Relaxed structures from a DFT study of the gas-phase abstraction Ru(CH2CHCHCH2)(PhEt) + CH3 → Ru(cyclo[C(CH2CH2)CHCHCHCHCH])(CH2CHCHCH2) + CH4; PhEt: ethylbenzene

They can include metastable forms and fragments. Learned potentials proposed many of the starting structures.

A free molecule (12 C, 15 H and 1 Ru atoms, doublet), relaxed in ωB97X-D3(BJ):
28
pbc="F F F"
Ru -0.196 0.242 0.629
C -0.063 -1.134 -2.906
H -0.074 -1.533 -3.924
H -1 -1.065 -2.348
C 1.23 -0.928 -2.192
H 1.574 -1.885 -1.749
H 2.022 -0.639 -2.908
C 1.184 0.105 -1.085
C 0.391 1.275 -1.22
H -0.199 1.432 -2.124
C 0.335 2.215 -0.146
H -0.329 3.078 -0.228
C 1.08 2.022 1.041
H 1.003 2.737 1.861
C 1.837 0.827 1.194
H 2.369 0.628 2.126
C 1.913 -0.107 0.122
H 2.474 -1.034 0.251
C -1.066 -1.702 0.526
H -0.43 -2.542 0.219
H -2.05 -1.707 0.044
C -0.951 -1.274 1.894
H -0.314 -1.775 2.63
C -1.58 -0.033 2.208
H -1.427 0.431 3.187
C -2.244 0.631 1.121
H -2.933 0.069 0.481
H -2.557 1.666 1.296

The reactants' complex (13 C, 19 H and 1 Ru atoms, doublet), relaxed in ωB97X-D3(BJ):
33
pbc="F F F"
Ru -0.468 0.693 -0.669
C 1.096 2.158 -0.794
H 2.088 1.857 -1.15
H 0.743 3.093 -1.242
C 0.785 1.864 0.576
H 1.501 1.405 1.265
C -0.579 2.035 0.96
H -0.923 1.709 1.946
C -1.468 2.485 -0.076
H -2.541 2.435 0.143
H -1.189 3.348 -0.691
C -0.029 -1.664 2.33
H -0.272 -2 3.35
H 0.249 -0.6 2.371
H 0.856 -2.231 2.002
C -1.22 -1.871 1.396
H -2.112 -1.389 1.827
H -1.457 -2.948 1.326
C -1.029 -1.33 -0.004
C 0.222 -1.421 -0.682
H 1.09 -1.856 -0.185
C 0.384 -0.843 -1.964
H 1.374 -0.831 -2.423
C -0.718 -0.244 -2.654
H -0.58 0.209 -3.636
C -1.972 -0.204 -2.01
H -2.813 0.303 -2.487
C -2.125 -0.731 -0.694
H -3.083 -0.622 -0.183
C 3.542 -0.715 0.506
H 4.535 -1.106 0.273
H 3.106 -0.887 1.492
H 3.005 -0.101 -0.22
